Relaxed crystal structures

Th2Ru6C5 (P4/mbm), relaxed in r2SCAN:
{"group": "P4/mbm", "cell": {"a": 9.104, "c": 4.179}, "sites": [["Th", "4g", 0.1736, 0.6736, 0], ["Ru", "2a", 0, 0, 0], ["Ru", "2c", 0, 0.5, 0.5], ["Ru", "8j", 0.0714, 0.2115, 0.5], ["C", "2b", 0, 0, 0.5], ["C", "8k", 0.3739, 0.8739, 0.1712]]}

Th6C (C2/m), relaxed in r2SCAN:
{"group": "C2/m", "cell": {"a": 6.344, "b": 10.894, "c": 6.339, "beta": 110.67}, "sites": [["Th", "4i", 0.2379, 0, 0.7533], ["Th", "8j", 0.2494, 0.1626, 0.2443], ["C", "2a", 0, 0, 0]]}

Th3Ru (Cmcm), relaxed in PBEsol:
{"group": "Cmcm", "cell": {"a": 3.708, "b": 11.633, "c": 9.826}, "sites": [["Th", "4c", 0, 0.4111, 0.25], ["Th", "8f", 0, 0.1371, 0.0569], ["Ru", "4c", 0, 0.7128, 0.25]]}

Th3Ru (I-42m), relaxed in r2SCAN:
{"group": "I-42m", "cell": {"a": 11.935, "c": 6.085}, "sites": [["Th", "8f", 0.3563, 0, 0], ["Th", "8i", 0.0966, 0.0966, 0.2495], ["Th", "8i", 0.1966, 0.1966, 0.729], ["Ru", "8g", 0.309, 0, 0.5]]}

Th3Ru (C2/m), relaxed in r2SCAN:
{"group": "C2/m", "cell": {"a": 11.902, "b": 3.776, "c": 10.079, "beta": 98.11}, "sites": [["Th", "4i", 0.1446, 0, 0.1024], ["Th", "4i", 0.8884, 0, 0.285], ["Th", "4i", 0.6299, 0, 0.4168], ["Ru", "4i", 0.4195, 0, 0.1005]]}
